Relaxed structures from a DFT study of the I2 stacking fault on (0001) in a random wurtzite Ga0.833Al0.167N alloy

They can include metastable forms and reference structures, such as a clean host or a free molecule. Learned potentials proposed many of the starting structures, and made any amorphous part.

The alloy (Al12Ga60N72), relaxed in r2SCAN:
144
Lattice="9.5104 -5.4908 0 0 10.9817 0 -1.5851 -0.9151 15.477" pbc="T T T"
Ga 4.761 -2.746 0.315
Ga 7.92 -2.75 0.33
Ga 3.173 0.003 0.331
Ga 6.359 0.013 0.332
Al 7.937 2.739 0.346
Ga 1.577 2.751 0.334
Ga 4.767 2.763 0.319
Al -0.008 5.491 0.331
Ga 3.163 5.486 0.323
Ga 6.343 5.494 0.312
Ga 1.566 8.224 0.342
Ga -0.011 -0.015 0.357
N 7.972 2.768 2.247
N -0.001 5.48 2.225
N 7.926 -2.797 2.292
N 4.752 -2.743 2.263
N -0.041 -0.023 2.321
N 3.166 0.005 2.28
N 6.351 0.002 2.282
N 1.583 2.742 2.279
N 4.767 2.761 2.27
N 3.172 5.492 2.274
N 6.38 5.521 2.27
N 1.54 8.259 2.299
Al 7.926 -4.583 2.916
Ga 3.161 -1.832 2.913
Ga 6.344 -1.838 2.913
Ga 1.569 0.911 2.925
Ga 4.759 0.923 2.914
Ga 7.943 0.926 2.911
Ga -0.004 3.659 2.921
Ga 3.171 3.66 2.925
Ga 6.364 3.673 2.9
Ga 1.574 6.406 2.914
Ga 4.766 6.405 2.907
Al -0.008 9.157 2.915
N 7.916 -4.574 4.813
N 6.342 3.66 4.848
N -0.003 9.154 4.81
N 3.166 -1.832 4.861
N 6.341 -1.836 4.858
N 4.762 0.918 4.86
N 7.972 0.892 4.867
N 1.582 0.965 4.877
N 3.136 3.64 4.877
N 0.038 3.684 4.884
N 1.546 6.381 4.867
N 4.747 6.398 4.851
Ga 4.753 -2.753 5.504
Ga 7.938 -2.745 5.485
Ga -0.004 0.004 5.476
Ga 3.166 0.007 5.495
Ga 6.352 -0.002 5.49
Ga 7.931 2.742 5.492
Al 1.582 2.756 5.487
Ga 4.752 2.751 5.501
Al 0.006 5.482 5.488
Ga 3.159 5.487 5.498
Ga 6.337 5.492 5.505
Ga 1.573 8.229 5.486
N 7.924 -2.753 7.433
N -0.008 0.002 7.425
N 3.176 -0.004 7.442
N 6.341 -0.01 7.438
N 1.597 2.754 7.386
N 7.883 2.773 7.445
N 0.005 5.497 7.385
N 3.209 5.517 7.448
N 1.579 8.237 7.436
N 4.755 -2.8 7.453
N 4.793 2.77 7.452
N 6.295 5.47 7.469
Ga 7.908 -4.586 8.071
Ga 3.178 -1.841 8.081
Ga 6.332 -1.844 8.08
Ga 1.584 0.926 8.061
Ga 4.762 0.926 8.073
Ga 7.93 0.919 8.061
Ga 0.006 3.664 8.054
Ga 3.178 3.671 8.07
Al 6.336 3.67 8.067
Ga 1.592 6.4 8.074
Al 4.753 6.398 8.083
Ga -0.01 9.152 8.07
N 7.917 -4.582 10.016
N 3.212 -1.853 10.034
N 6.297 -1.861 10.033
N 1.59 0.924 10.012
N 4.757 0.925 10.017
N 7.928 0.908 10.008
N -0.003 3.66 10.003
N 3.17 3.713 10.023
N 6.338 3.666 9.966
N 1.624 6.38 10.03
N 4.713 6.426 9.992
N 0.008 9.146 10.015
Al 4.752 -2.768 10.643
Ga 7.919 -2.747 10.648
Ga 3.177 -0.006 10.65
Ga 7.917 2.746 10.645
Ga 4.753 2.761 10.649
Al 3.183 5.501 10.645
Ga 6.316 5.493 10.643
Ga 1.598 8.227 10.649
Ga 0.001 0.001 10.651
Ga 6.337 -0.011 10.65
Ga 1.593 2.761 10.657
Ga 0.008 5.491 10.652
N 4.758 -2.8 12.549
N 7.932 -2.75 12.593
N 0.002 0.003 12.595
N 3.177 0.001 12.597
N 6.334 -0.006 12.595
N 7.914 2.745 12.594
N 1.623 2.779 12.61
N 4.717 2.772 12.601
N 0 5.494 12.597
N 3.211 5.473 12.558
N 6.299 5.504 12.599
N 1.588 8.233 12.594
Ga 7.913 -4.586 13.227
Ga 3.188 -1.839 13.214
Ga 6.331 -1.847 13.225
Ga 1.591 0.929 13.226
Ga 4.758 0.932 13.236
Ga 7.919 0.91 13.248
Ga 0.002 3.661 13.237
Al 3.174 3.685 13.204
Ga 6.327 3.662 13.237
Ga 1.605 6.394 13.216
Al 4.745 6.4 13.195
Ga -0.001 9.149 13.231
N 3.166 3.675 15.108
N 4.756 6.408 15.099
N 7.921 -4.593 15.177
N 3.185 -1.821 15.165
N 6.376 -1.818 15.184
N 1.588 0.925 15.173
N 4.801 0.946 15.193
N 7.882 0.885 15.209
N 6.341 3.606 15.191
N -0.046 3.684 15.189
N 1.578 6.408 15.168
N -0.004 9.145 15.181

The alloy (Al12Ga60N72), relaxed in r2SCAN:
144
Lattice="9.5104 -5.4908 0 0 10.9817 0 0 1.8303 15.4773" pbc="T T T"
Ga 7.923 -2.756 0.322
Ga 3.15 -0.008 0.341
Ga 6.338 0.008 0.328
Ga 4.754 2.764 0.32
Ga 7.946 2.757 0.335
Ga 0.003 5.49 0.343
Ga 3.173 5.496 0.321
Ga 6.345 5.502 0.306
Al 1.586 8.237 0.331
Ga 4.75 8.234 0.32
Al 0.011 10.971 0.346
Ga 1.57 2.73 0.357
N 1.589 8.225 2.225
N 0.045 11.001 2.247
N 7.963 -2.722 2.278
N 3.124 0.024 2.298
N 6.333 0.005 2.274
N 1.541 2.721 2.321
N 7.936 2.746 2.285
N 4.748 2.757 2.272
N 0.004 5.439 2.303
N 3.173 5.486 2.268
N 6.348 5.502 2.26
N 4.758 8.238 2.272
Ga 6.35 -1.831 2.91
Al 9.509 -1.84 2.92
Al 1.574 0.92 2.915
Ga 4.743 0.919 2.913
Ga 7.93 0.907 2.918
Ga 3.152 3.657 2.922
Ga 6.343 3.667 2.912
Ga 1.586 6.404 2.921
Ga 4.757 6.404 2.922
Ga 7.946 6.412 2.9
Ga 0.02 9.159 2.911
Ga 3.162 9.153 2.913
N 9.501 -1.829 4.816
N 1.581 0.918 4.809
N 7.926 6.403 4.848
N 6.332 -1.837 4.853
N 4.75 0.917 4.861
N 7.927 0.911 4.862
N 3.167 3.712 4.875
N 6.348 3.664 4.859
N 1.626 6.43 4.884
N 4.721 6.386 4.875
N 0.048 9.128 4.867
N 3.132 9.128 4.867
Ga 7.921 -2.745 5.505
Ga 3.158 -0.006 5.485
Ga 6.337 -0.006 5.504
Ga 1.581 2.75 5.476
Ga 7.938 2.745 5.491
Ga 4.751 2.755 5.495
Ga 0.014 5.491 5.485
Al 3.168 5.502 5.488
Ga 6.337 5.496 5.501
Al 1.593 8.228 5.488
Ga 4.745 8.233 5.498
Ga 0.005 10.978 5.492
N 3.163 0.001 7.435
N 9.509 -0.008 7.433
N 1.578 2.747 7.424
N 4.761 2.742 7.442
N 7.926 2.736 7.439
N 3.183 5.499 7.386
N 9.468 5.518 7.445
N 1.591 8.242 7.385
N 4.794 8.261 7.448
N 7.88 -2.766 7.468
N 6.34 -0.054 7.453
N 6.378 5.515 7.453
Al 6.338 -1.838 8.082
Ga 9.494 -1.841 8.071
Ga 1.575 0.917 8.07
Ga 4.762 0.904 8.08
Ga 7.917 0.901 8.08
Ga 3.168 3.671 8.062
Ga 6.347 3.671 8.074
Ga 1.592 6.408 8.054
Ga 4.764 6.417 8.071
Al 7.921 6.416 8.067
Ga 3.177 9.146 8.073
Ga 0.005 9.156 8.06
N 6.297 -1.81 9.991
N 9.504 -1.837 10.016
N 1.593 0.91 10.014
N 4.794 0.892 10.032
N 7.882 0.885 10.035
N 3.174 3.668 10.011
N 6.341 3.671 10.019
N 1.583 6.402 10.003
N 7.924 6.413 9.965
N 4.756 6.459 10.024
N 0.005 9.145 10.007
N 3.209 9.126 10.029
Ga 7.901 -2.74 10.641
Al 6.334 -0.022 10.641
Ga 9.505 -0.003 10.649
Ga 4.76 2.738 10.649
Ga 7.924 2.735 10.649
Ga 6.34 5.508 10.65
Ga 9.502 5.494 10.643
Al 4.767 8.247 10.646
Ga 3.18 -0.009 10.65
Ga 1.586 2.744 10.655
Ga 3.18 5.503 10.656
Ga 1.595 8.234 10.65
N 6.336 -0.052 12.546
N 7.882 -2.723 12.596
N 3.166 -0.005 12.596
N 1.585 2.743 12.601
N 4.758 2.743 12.594
N 7.925 2.743 12.596
N 0.006 5.482 12.596
N 3.215 5.517 12.607
N 6.309 5.522 12.605
N 9.497 5.493 12.59
N 1.59 8.23 12.594
N 4.793 8.219 12.561
Al 6.326 -1.832 13.195
Ga 9.498 -1.843 13.236
Ga 1.579 0.908 13.247
Ga 4.765 0.905 13.216
Ga 7.912 0.9 13.214
Ga 3.174 3.67 13.233
Ga 6.34 3.677 13.224
Ga 1.594 6.396 13.234
Al 4.762 6.429 13.203
Ga 7.917 6.42 13.236
Ga 0.004 9.148 13.238
Ga 3.187 9.139 13.222
N 6.332 -1.82 15.1
N 4.758 6.421 15.105
N 9.508 -1.889 15.191
N 4.747 0.921 15.169
N 7.925 0.914 15.164
N 3.164 3.66 15.181
N 6.352 3.676 15.173
N 1.583 6.39 15.181
N 7.971 6.435 15.192
N 0.043 9.166 15.194
N 3.131 9.175 15.178
N 1.543 11.867 15.209

The alloy (Al12Ga60N72), relaxed in r2SCAN:
144
Lattice="9.5104 -5.4908 0 0 10.9817 0 1.5851 -0.9151 15.4774" pbc="T T T"
Ga 9.523 -5.498 0.34
Ga 7.911 -2.748 0.313
Ga 6.339 0.008 0.332
Ga 9.525 0.005 0.33
Ga 1.588 2.744 0.349
Ga 4.751 2.769 0.318
Ga 7.94 2.751 0.335
Al 3.173 5.49 0.323
Ga 6.319 5.5 0.307
Al 1.601 8.223 0.342
Ga 4.739 8.225 0.33
Ga 3.163 -0.013 0.351
N 3.173 5.479 2.218
N 1.631 8.255 2.245
N 9.553 -5.466 2.292
N 7.911 -2.744 2.262
N 3.129 -0.022 2.318
N 6.333 0.008 2.281
N 9.517 -0.002 2.281
N 1.589 2.695 2.306
N 4.754 2.751 2.266
N 7.937 2.755 2.283
N 6.335 5.499 2.262
N 4.71 8.26 2.289
Ga 7.932 -4.578 2.906
Al 3.162 -1.824 2.91
Ga 6.326 -1.83 2.914
Ga 9.509 -1.842 2.913
Al 1.588 0.907 2.925
Ga 4.738 0.918 2.919
Ga 7.928 0.918 2.92
Ga 3.168 3.662 2.923
Ga 6.341 3.664 2.92
Ga 9.536 3.667 2.908
Ga 1.603 6.413 2.906
Ga 4.742 6.409 2.912
N 3.168 -1.828 4.805
N 1.579 0.916 4.819
N 6.335 -1.831 4.861
N 9.51 -1.837 4.858
N 7.933 0.916 4.864
N 4.753 0.968 4.873
N 6.307 3.642 4.874
N 3.21 3.686 4.885
N 9.514 3.657 4.854
N 1.633 6.381 4.864
N 4.716 6.382 4.865
N 7.917 6.398 4.851
Ga 9.507 -5.49 5.506
Ga 7.922 -2.753 5.504
Ga 3.169 0.004 5.476
Ga 6.335 0.008 5.495
Ga 9.524 -0.003 5.491
Ga 1.599 2.746 5.485
Al 4.754 2.757 5.487
Ga 7.922 2.751 5.501
Al 3.177 5.483 5.487
Ga 6.329 5.488 5.498
Ga 1.593 8.231 5.493
Ga 4.743 8.229 5.485
N 3.163 0.001 7.424
N 6.346 -0.004 7.442
N 9.512 -0.01 7.439
N 1.584 2.739 7.433
N 4.768 2.754 7.385
N 3.176 5.497 7.385
N 6.379 5.516 7.447
N 4.748 8.236 7.435
N 1.544 8.264 7.446
N 7.925 -2.8 7.453
N 7.963 2.77 7.453
N 9.465 5.471 7.47
Ga 6.347 -1.842 8.08
Ga 9.502 -1.844 8.081
Ga 1.569 0.905 8.071
Ga 4.754 0.925 8.061
Ga 7.932 0.925 8.073
Ga 3.178 3.664 8.053
Ga 6.348 3.672 8.071
Al 9.505 3.67 8.066
Ga 1.591 6.41 8.061
Ga 4.762 6.4 8.074
Al 7.923 6.398 8.083
Ga 3.162 9.152 8.071
N 6.379 -1.855 10.032
N 9.467 -1.86 10.035
N 3.18 -1.837 10.015
N 1.579 0.91 10.017
N 4.759 0.922 10.011
N 7.926 0.925 10.019
N 3.17 3.659 10.002
N 6.34 3.714 10.023
N 9.507 3.668 9.965
N 1.591 6.4 10.008
N 4.794 6.379 10.028
N 7.881 6.426 9.992
Al 7.92 -2.768 10.642
Ga 6.345 -0.009 10.648
Ga 9.509 -0.008 10.649
Ga 1.582 2.746 10.648
Ga 7.921 2.763 10.649
Al 6.352 5.5 10.647
Ga 9.485 5.497 10.64
Ga 1.577 8.24 10.642
Ga 3.172 -0.001 10.653
Ga 4.765 2.757 10.656
Ga 3.181 5.489 10.652
Ga 4.768 8.223 10.652
N 7.924 -2.797 12.547
N 9.466 -5.465 12.595
N 3.17 -0.004 12.599
N 6.343 -0.007 12.593
N 9.51 0.004 12.597
N 1.596 2.748 12.595
N 4.798 2.768 12.607
N 7.884 2.776 12.604
N 3.174 5.488 12.596
N 6.378 5.472 12.562
N 1.571 8.244 12.588
N 4.757 8.222 12.599
Ga 6.353 -1.844 13.22
Ga 9.499 -1.841 13.212
Ga 1.574 0.911 13.224
Ga 4.76 0.919 13.231
Ga 7.923 0.931 13.223
Ga 3.184 3.655 13.241
Al 6.339 3.684 13.211
Ga 9.495 3.675 13.225
Ga 1.59 6.41 13.239
Ga 4.773 6.386 13.236
Al 7.909 6.404 13.195
Ga 3.171 9.141 13.239
N 6.294 3.694 15.119
N 7.909 6.414 15.101
N 6.34 -1.835 15.172
N 9.515 -1.822 15.164
N 1.587 0.913 15.172
N 4.754 0.904 15.18
N 7.93 0.929 15.172
N 3.211 3.672 15.196
N 9.508 3.67 15.175
N 1.632 6.431 15.194
N 4.718 6.373 15.201
N 3.174 9.093 15.192

The alloy (Al12Ga60N72), relaxed in r2SCAN:
144
Lattice="9.5104 -5.4908 0 0 10.9817 0 0 -1.8303 15.4776" pbc="T T T"
Ga 7.925 -4.583 0.319
Ga 3.153 -1.841 0.332
Ga 6.34 -1.845 0.314
Ga 1.574 0.908 0.341
Ga 4.753 0.909 0.326
Ga 7.941 0.923 0.324
Ga 0.007 3.673 0.328
Ga 3.173 3.677 0.316
Ga 6.34 3.664 0.314
Al 1.582 6.425 0.329
Ga 4.755 6.402 0.304
Al 0.006 9.148 0.339
N 1.585 6.465 2.233
N 0.041 9.178 2.25
N 7.964 -4.605 2.276
N 3.129 -1.85 2.291
N 6.341 -1.843 2.263
N 1.541 0.895 2.298
N 4.747 0.906 2.273
N 7.934 0.917 2.275
N 0.007 3.665 2.278
N 3.17 3.665 2.266
N 6.338 3.656 2.265
N 4.76 6.402 2.257
Al 9.508 -5.507 2.9
Ga 7.931 -2.76 2.906
Ga 4.745 -2.746 2.905
Ga 3.155 -0.004 2.92
Ga 6.345 -0.004 2.906
Ga 1.589 2.74 2.926
Ga 4.753 2.742 2.917
Ga 7.945 2.76 2.897
Ga 0.021 5.503 2.912
Ga 3.156 5.505 2.901
Ga 6.347 5.49 2.903
Al 1.571 8.245 2.892
N 9.5 -5.492 4.801
N 7.925 2.747 4.846
N 6.329 5.486 4.848
N 1.579 8.241 4.791
N 7.927 -2.752 4.854
N 4.75 -2.744 4.856
N 6.349 -0.001 4.855
N 3.169 0.054 4.875
N 4.718 2.724 4.873
N 1.629 2.768 4.891
N 0.05 5.467 4.87
N 3.128 5.471 4.859
Ga 6.337 -3.667 5.502
Ga 1.581 -0.91 5.47
Ga 4.751 -0.907 5.495
Ga 7.94 -0.919 5.49
Ga 0.015 1.828 5.482
Al 3.17 1.84 5.497
Ga 6.336 1.835 5.497
Al 1.594 4.568 5.493
Ga 4.741 4.573 5.495
Ga 7.92 4.579 5.503
Ga 0.005 7.32 5.488
Ga 3.155 7.318 5.481
N 9.508 -3.67 7.431
N 1.577 -0.914 7.419
N 4.761 -0.92 7.441
N 7.926 -0.927 7.437
N 3.184 1.838 7.391
N 9.469 1.859 7.441
N 1.592 4.582 7.388
N 4.793 4.601 7.445
N 3.163 7.322 7.431
N 6.34 -3.716 7.451
N 6.378 1.853 7.45
N 7.88 4.556 7.466
Ga 9.493 -5.502 8.069
Ga 4.762 -2.758 8.078
Ga 7.917 -2.761 8.08
Ga 3.169 0.008 8.061
Ga 6.347 0.009 8.072
Ga 1.592 2.747 8.053
Ga 4.765 2.756 8.071
Al 7.92 2.755 8.062
Ga 0.004 5.496 8.057
Ga 3.178 5.486 8.072
Al 6.338 5.483 8.081
Ga 1.575 8.238 8.067
N 9.503 -5.495 10.015
N 4.794 -2.771 10.031
N 7.881 -2.775 10.034
N 3.174 0.008 10.01
N 6.341 0.009 10.018
N 1.584 2.744 10.001
N 4.756 2.798 10.024
N 7.923 2.752 9.961
N 0.004 5.485 10.003
N 3.21 5.465 10.027
N 6.298 5.51 9.99
N 1.594 8.231 10.011
Al 6.335 -3.684 10.641
Ga 9.506 -3.659 10.646
Ga 4.759 -0.924 10.646
Ga 7.925 -0.924 10.649
Ga 6.34 1.846 10.647
Ga 9.502 1.833 10.638
Ga 1.594 4.577 10.647
Al 4.768 4.585 10.646
Ga 7.901 4.579 10.639
Ga 3.18 7.311 10.649
Ga 1.586 -0.915 10.65
Ga 3.179 1.844 10.656
N 6.339 -3.717 12.547
N 1.584 -0.913 12.594
N 4.755 -0.922 12.592
N 7.927 -0.914 12.597
N 0.011 1.835 12.592
N 9.499 1.835 12.583
N 3.21 1.859 12.61
N 6.307 1.855 12.601
N 1.587 4.58 12.589
N 4.796 4.556 12.56
N 7.886 4.593 12.596
N 3.166 7.313 12.596
Ga 9.5 -5.491 13.223
Ga 4.765 -2.762 13.217
Ga 7.913 -2.759 13.214
Ga 3.173 0.009 13.231
Ga 6.337 0.01 13.224
Ga 1.594 2.753 13.24
Al 4.763 2.764 13.204
Ga 7.917 2.751 13.235
Ga 0.004 5.497 13.246
Ga 3.189 5.475 13.224
Al 6.331 5.482 13.198
Ga 1.58 8.234 13.238
N 4.762 2.747 15.104
N 6.341 5.482 15.102
N 4.745 -2.758 15.167
N 7.923 -2.742 15.162
N 0 0.009 15.168
N 3.16 0.002 15.178
N 6.343 -0.004 15.169
N 7.969 2.717 15.187
N 1.584 2.805 15.192
N 0.041 5.522 15.206
N 3.137 5.466 15.177
N 1.545 8.217 15.187

The alloy (Al12Ga60N72), relaxed in r2SCAN:
144
Lattice="9.5104 -5.4908 0 0 10.9817 0 1.5851 0.9151 15.477" pbc="T T T"
Ga 6.34 -1.845 0.316
Ga 9.522 -1.826 0.332
Ga 1.585 0.911 0.346
Ga 4.752 0.911 0.337
Ga 7.94 0.92 0.322
Ga 3.169 3.677 0.329
Ga 6.338 3.665 0.315
Al 9.513 3.654 0.323
Al 1.583 6.419 0.322
Ga 4.753 6.405 0.307
Ga 7.918 6.399 0.312
Ga 3.157 9.149 0.331
N 9.515 3.664 2.222
N 1.591 6.413 2.222
N 9.556 -1.859 2.286
N 6.344 -1.839 2.266
N 1.627 0.94 2.307
N 4.716 0.896 2.294
N 7.926 0.908 2.27
N 3.129 3.645 2.288
N 6.328 3.657 2.265
N 4.754 6.408 2.258
N 7.923 6.401 2.263
N 3.17 9.207 2.287
Ga 7.937 -2.749 2.905
Al 3.164 0.01 2.912
Ga 6.333 -0.002 2.907
Ga 9.523 -0.008 2.899
Al 1.588 2.737 2.911
Ga 4.74 2.745 2.916
Ga 7.93 2.75 2.897
Ga 3.166 5.492 2.913
Ga 6.335 5.489 2.916
Ga 9.524 5.494 2.896
Ga 1.59 8.241 2.901
Ga 4.745 8.242 2.913
N 7.916 -2.754 4.85
N 3.168 0.004 4.807
N 9.515 -0.006 4.848
N 1.578 2.746 4.809
N 7.933 2.747 4.848
N 9.507 5.486 4.846
N 6.336 -0.001 4.857
N 4.753 2.8 4.872
N 3.21 5.515 4.881
N 6.302 5.47 4.872
N 1.628 8.208 4.862
N 4.715 8.212 4.868
Ga 9.507 -3.661 5.502
Ga 4.744 -0.921 5.487
Ga 7.925 -0.922 5.499
Ga 3.169 1.836 5.476
Ga 6.337 1.839 5.49
Ga 9.521 1.826 5.488
Ga 1.6 4.576 5.483
Al 4.752 4.587 5.492
Ga 7.919 4.579 5.498
Al 3.175 7.313 5.49
Ga 6.328 7.317 5.499
Ga 1.589 10.061 5.487
N 7.927 -0.969 7.449
N 4.75 -0.914 7.436
N 3.163 1.833 7.423
N 6.347 1.827 7.438
N 9.51 1.819 7.435
N 1.584 4.569 7.431
N 4.768 4.585 7.387
N 3.175 7.328 7.385
N 6.379 7.346 7.447
N 1.543 10.094 7.441
N 9.466 -3.681 7.466
N 7.962 4.599 7.45
Al 7.924 -2.753 8.08
Ga 3.161 0.001 8.067
Ga 6.349 -0.011 8.078
Ga 9.502 -0.014 8.079
Ga 1.568 2.735 8.069
Ga 4.755 2.756 8.06
Ga 7.932 2.755 8.072
Ga 3.177 5.494 8.053
Ga 6.35 5.502 8.071
Al 9.506 5.5 8.062
Ga 1.588 8.241 8.057
Ga 4.763 8.23 8.072
N 7.883 -2.726 9.99
N 3.179 -0.005 10.011
N 6.38 -0.025 10.03
N 9.467 -0.029 10.033
N 1.578 2.741 10.015
N 4.76 2.754 10.009
N 7.927 2.754 10.017
N 3.169 5.49 10.001
N 6.341 5.543 10.024
N 9.508 5.497 9.961
N 1.589 8.23 10.004
N 4.795 8.21 10.028
Ga 9.487 -3.657 10.639
Ga 4.766 -0.925 10.649
Al 7.921 -0.938 10.64
Ga 3.172 1.831 10.649
Ga 6.345 1.822 10.645
Ga 1.581 4.577 10.646
Ga 7.924 4.591 10.648
Ga 3.18 7.322 10.647
Al 6.353 7.331 10.646
Ga 1.577 10.069 10.639
Ga 9.51 1.821 10.65
Ga 4.764 4.59 10.656
N 7.924 -0.97 12.546
N 9.471 -3.642 12.596
N 4.752 -0.922 12.596
N 3.171 1.833 12.594
N 6.341 1.824 12.59
N 9.511 1.83 12.599
N 1.596 4.578 12.592
N 4.795 4.605 12.609
N 7.89 4.601 12.602
N 3.173 7.325 12.589
N 6.379 7.301 12.561
N 1.574 10.071 12.584
Al 7.914 -2.753 13.196
Ga 3.166 -0.001 13.238
Ga 6.352 -0.014 13.216
Ga 9.499 -0.016 13.216
Ga 1.576 2.743 13.225
Ga 4.76 2.756 13.231
Ga 7.92 2.755 13.226
Ga 3.179 5.496 13.238
Al 6.346 5.509 13.208
Ga 9.5 5.497 13.232
Ga 1.589 8.24 13.243
Ga 4.774 8.223 13.225
N 7.921 -2.752 15.098
N 6.341 5.493 15.11
N 6.335 -0.008 15.163
N 9.512 -0.003 15.165
N 1.587 2.747 15.172
N 7.926 2.741 15.173
N 4.751 2.751 15.175
N 3.169 5.545 15.188
N 9.55 5.462 15.183
N 4.72 8.218 15.181
N 1.625 8.261 15.202
N 3.129 10.965 15.19

The alloy (Al12Ga60N72), relaxed in r2SCAN:
144
Lattice="9.5104 -5.4908 0 0 10.9817 0 -1.5851 0.9151 15.4773" pbc="T T T"
Ga 7.925 -4.575 0.33
Ga 6.346 -1.847 0.322
Ga 1.576 0.907 0.339
Ga 4.757 0.908 0.324
Ga 7.942 0.925 0.327
Ga 0 3.671 0.339
Ga 3.172 3.673 0.315
Ga 6.343 3.668 0.316
Al 1.58 6.417 0.321
Ga 4.754 6.4 0.304
Ga 3.158 9.138 0.32
Al 0.002 9.153 0.331
N 1.58 6.41 2.219
N -0.004 9.209 2.235
N 7.962 -4.547 2.296
N 6.384 -1.865 2.277
N 1.544 0.897 2.295
N 4.754 0.906 2.272
N 7.931 0.92 2.277
N -0.044 3.643 2.296
N 3.165 3.657 2.265
N 6.343 3.668 2.268
N 4.759 6.4 2.256
N 3.172 9.147 2.271
Al 7.926 -2.755 2.911
Ga 4.764 -2.749 2.902
Al -0.01 0.005 2.898
Ga 3.159 -0.001 2.912
Ga 6.346 -0.015 2.904
Ga 1.572 2.745 2.916
Ga 4.757 2.745 2.907
Ga 7.94 2.759 2.908
Ga 0.009 5.49 2.92
Ga 3.162 5.494 2.904
Ga 6.355 5.503 2.906
Ga 1.567 8.241 2.898
N 7.918 -2.745 4.809
N -0.003 0.002 4.797
N 4.746 8.228 4.847
N 3.166 -0.001 4.861
N 6.344 -0.009 4.853
N 4.763 2.745 4.856
N 7.973 2.721 4.868
N 1.586 2.799 4.872
N 0.047 5.515 4.886
N 3.132 5.471 4.863
N 6.338 5.491 4.853
N 1.542 8.212 4.856
Ga 6.337 -3.658 5.505
Ga 4.754 -0.923 5.502
Ga 7.943 -0.915 5.483
Ga -0.001 1.835 5.472
Ga 3.166 1.838 5.496
Ga 6.353 1.826 5.489
Al 1.585 4.586 5.493
Ga 4.748 4.58 5.497
Ga 7.93 4.573 5.49
Al 0.007 7.313 5.491
Ga 3.156 7.317 5.493
Ga 1.571 10.059 5.482
N 7.924 -0.922 7.431
N -0.007 1.832 7.42
N 3.175 1.826 7.442
N 6.34 1.82 7.436
N 1.599 4.584 7.388
N 4.791 4.6 7.45
N 7.883 4.605 7.442
N 0.006 7.328 7.386
N 3.208 7.346 7.443
N 1.577 10.067 7.432
N 4.755 -0.97 7.451
N 6.295 7.303 7.468
Ga 7.909 -2.755 8.068
Ga 3.177 -0.012 8.078
Ga 6.331 -0.014 8.079
Ga 1.584 2.755 8.061
Ga 4.762 2.756 8.072
Ga 7.929 2.751 8.057
Ga 0.007 5.494 8.053
Ga 3.179 5.503 8.071
Al 6.334 5.501 8.062
Ga 1.593 8.231 8.073
Al 4.752 8.228 8.08
Ga -0.01 10.983 8.067
N 7.918 -2.75 10.014
N 0.009 -0.005 10.012
N 3.21 -0.025 10.031
N 6.296 -0.029 10.033
N 7.93 2.74 10.003
N 1.589 2.754 10.01
N 4.756 2.754 10.017
N -0.001 5.49 10.001
N 3.171 5.543 10.024
N 6.338 5.498 9.961
N 1.625 8.21 10.028
N 4.712 8.255 9.99
Al 4.75 -0.939 10.64
Ga 7.921 -0.914 10.645
Ga 0.001 1.831 10.65
Ga 3.175 1.821 10.646
Ga 6.34 1.821 10.649
Ga 4.755 4.591 10.647
Ga 7.917 4.579 10.638
Ga 0.009 7.322 10.647
Al 3.183 7.331 10.646
Ga 6.316 7.325 10.639
Ga 1.596 10.056 10.649
Ga 1.594 4.59 10.657
N 4.755 -0.972 12.546
N 7.935 -0.912 12.59
N -0.001 1.833 12.594
N 3.172 1.823 12.592
N 6.342 1.831 12.597
N 1.625 4.604 12.611
N 4.722 4.602 12.601
N 7.913 4.581 12.584
N 0.001 7.324 12.59
N 3.211 7.3 12.561
N 6.301 7.34 12.595
N 1.583 10.058 12.597
Ga 7.914 -2.745 13.225
Ga 3.184 -0.017 13.217
Ga 6.328 -0.014 13.215
Ga 1.588 2.753 13.23
Ga 4.753 2.757 13.224
Ga 7.929 2.752 13.246
Ga 0.006 5.495 13.24
Al 3.178 5.508 13.205
Ga 6.33 5.501 13.235
Ga 1.604 8.219 13.222
Al 4.746 8.228 13.199
Ga -0.005 10.979 13.236
N 3.176 5.49 15.105
N 4.755 8.227 15.103
N 7.926 -2.736 15.17
N 3.169 -0.014 15.166
N 6.338 0.005 15.162
N 1.577 2.743 15.176
N 4.76 2.745 15.17
N -0.006 5.541 15.192
N 6.382 5.472 15.187
N 1.55 8.207 15.175
N -1.544 8.268 15.206
N -0.038 10.96 15.186
